Relaxed crystal structures

HfZr3OCl4 (R3m), relaxed in r2SCAN+rVV10:
{"group": "R3m", "cell": {"a": 3.497, "c": 53.465}, "sites": [["Hf", "3a", 0, 0, 0], ["Zr", "3a", 0, 0, 0.2111], ["Zr", "3a", 0, 0, 0.5006], ["Zr", "3a", 0, 0, 0.7124], ["O", "3a", 0, 0, 0.672], ["Cl", "3a", 0, 0, 0.3], ["Cl", "3a", 0, 0, 0.4115], ["Cl", "3a", 0, 0, 0.802], ["Cl", "3a", 0, 0, 0.9097]]}

HfZrCl2 (R3m), relaxed in r2SCAN+rVV10:
{"group": "R3m", "cell": {"a": 3.397, "c": 26.545}, "sites": [["Zr", "3a", 0, 0, 0.1221], ["Hf", "3a", 0, 0, 0.8762], ["Cl", "3a", 0, 0, 0.3896], ["Cl", "3a", 0, 0, 0.6082]]}

HfZrBCl2 (P3m1), relaxed in r2SCAN+rVV10:
{"group": "P3m1", "cell": {"a": 3.477, "c": 9.036}, "sites": [["B", "1a", 0, 0, 0], ["Zr", "1b", "1/3", "2/3", 0.1432], ["Hf", "1c", "2/3", "1/3", 0.8633], ["Cl", "1c", "2/3", "1/3", 0.3365], ["Cl", "1b", "1/3", "2/3", 0.6727]]}

HfZrOCl2 (P3m1), relaxed in optB86b-vdW:
{"group": "P3m1", "cell": {"a": 3.425, "c": 8.778}, "sites": [["O", "1a", 0, 0, 0], ["Zr", "1b", "1/3", "2/3", 0.1481], ["Hf", "1c", "2/3", "1/3", 0.8934], ["Cl", "1c", "2/3", "1/3", 0.3461], ["Cl", "1b", "1/3", "2/3", 0.6934]]}

HfZrOCl2 (P3m1), relaxed in r2SCAN+rVV10:
{"group": "P3m1", "cell": {"a": 3.432, "c": 8.732}, "sites": [["O", "1a", 0, 0, 0], ["Zr", "1b", "1/3", "2/3", 0.1482], ["Hf", "1c", "2/3", "1/3", 0.8949], ["Cl", "1c", "2/3", "1/3", 0.3471], ["Cl", "1b", "1/3", "2/3", 0.6949]]}

HfZrSiBr2 (P3m1), relaxed in r2SCAN+rVV10:
{"group": "P3m1", "cell": {"a": 3.787, "c": 9.549}, "sites": [["Si", "1a", 0, 0, 0], ["Zr", "1b", "1/3", "2/3", 0.1469], ["Hf", "1c", "2/3", "1/3", 0.8579], ["Br", "1c", "2/3", "1/3", 0.3377], ["Br", "1b", "1/3", "2/3", 0.67]]}

HfZrSiI2 (P3m1), relaxed in r2SCAN+rVV10:
{"group": "P3m1", "cell": {"a": 3.921, "c": 10.113}, "sites": [["Si", "1a", 0, 0, 0], ["Zr", "1b", "1/3", "2/3", 0.1331], ["Hf", "1c", "2/3", "1/3", 0.8721], ["I", "1c", "2/3", "1/3", 0.3315], ["I", "1b", "1/3", "2/3", 0.6766]]}

HfZr2B4Cl2 (P-3m1), relaxed in optB86b-vdW:
{"group": "P-3m1", "cell": {"a": 3.212, "c": 13.598}, "sites": [["Hf", "1a", 0, 0, 0], ["B", "2d", "1/3", "2/3", 0.1262], ["B", "2d", "1/3", "2/3", 0.8742], ["Zr", "2c", 0, 0, 0.2514], ["Cl", "2d", "1/3", "2/3", 0.3861]]}

Hf2Zr2B2Cl3 (P-3m1), relaxed in r2SCAN+rVV10:
{"group": "P-3m1", "cell": {"a": 3.483, "c": 15.443}, "sites": [["Cl", "1a", 0, 0, 0], ["Zr", "2d", "1/3", "2/3", 0.1321], ["B", "2d", "2/3", "1/3", 0.2099], ["Hf", "2c", 0, 0, 0.2902], ["Cl", "2d", "1/3", "2/3", 0.4024]]}

Hf2Zr2B2Cl3 (R3m), relaxed in optB86b-vdW:
{"group": "R3m", "cell": {"a": 3.466, "c": 46.286}, "sites": [["Cl", "3a", 0, 0, 0], ["Zr", "3a", 0, 0, 0.3762], ["Zr", "3a", 0, 0, 0.2905], ["B", "3a", 0, 0, 0.7363], ["B", "3a", 0, 0, 0.597], ["Hf", "3a", 0, 0, 0.0964], ["Hf", "3a", 0, 0, 0.9036], ["Cl", "3a", 0, 0, 0.4673], ["Cl", "3a", 0, 0, 0.1994]]}

HfZrBI2 (P3m1), relaxed in optB86b-vdW:
{"group": "P3m1", "cell": {"a": 3.668, "c": 10.103}, "sites": [["B", "1a", 0, 0, 0], ["Zr", "1b", "1/3", "2/3", 0.1236], ["Hf", "1c", "2/3", "1/3", 0.8826], ["I", "1c", "2/3", "1/3", 0.3298], ["I", "1b", "1/3", "2/3", 0.6782]]}

HfZrAsBr2 (P3m1), relaxed in r2SCAN+rVV10:
{"group": "P3m1", "cell": {"a": 3.863, "c": 9.392}, "sites": [["As", "1a", 0, 0, 0], ["Zr", "1b", "1/3", "2/3", 0.1449], ["Hf", "1c", "2/3", "1/3", 0.8627], ["Br", "1c", "2/3", "1/3", 0.3373], ["Br", "1b", "1/3", "2/3", 0.6729]]}

HfZrAsI2 (P3m1), relaxed in optB86b-vdW:
{"group": "P3m1", "cell": {"a": 3.994, "c": 9.908}, "sites": [["As", "1a", 0, 0, 0], ["Zr", "1b", "1/3", "2/3", 0.1299], ["Hf", "1c", "2/3", "1/3", 0.8773], ["I", "1c", "2/3", "1/3", 0.331], ["I", "1b", "1/3", "2/3", 0.6784]]}

HfZrGeBr2 (P3m1), relaxed in r2SCAN+rVV10:
{"group": "P3m1", "cell": {"a": 3.829, "c": 9.533}, "sites": [["Ge", "1a", 0, 0, 0], ["Zr", "1b", "1/3", "2/3", 0.1493], ["Hf", "1c", "2/3", "1/3", 0.8565], ["Br", "1c", "2/3", "1/3", 0.3384], ["Br", "1b", "1/3", "2/3", 0.6701]]}

HfZrSbI2 (P3m1), relaxed in r2SCAN+rVV10:
{"group": "P3m1", "cell": {"a": 4.202, "c": 9.956}, "sites": [["Sb", "1a", 0, 0, 0], ["Zr", "1b", "1/3", "2/3", 0.1401], ["Hf", "1c", "2/3", "1/3", 0.8666], ["I", "1c", "2/3", "1/3", 0.3322], ["I", "1b", "1/3", "2/3", 0.6772]]}

HfZrSiCl2 (P3m1), relaxed in r2SCAN+rVV10:
{"group": "P3m1", "cell": {"a": 3.704, "c": 9.123}, "sites": [["Si", "1a", 0, 0, 0], ["Zr", "1b", "1/3", "2/3", 0.1588], ["Hf", "1c", "2/3", "1/3", 0.846], ["Cl", "1c", "2/3", "1/3", 0.3417], ["Cl", "1b", "1/3", "2/3", 0.6661]]}
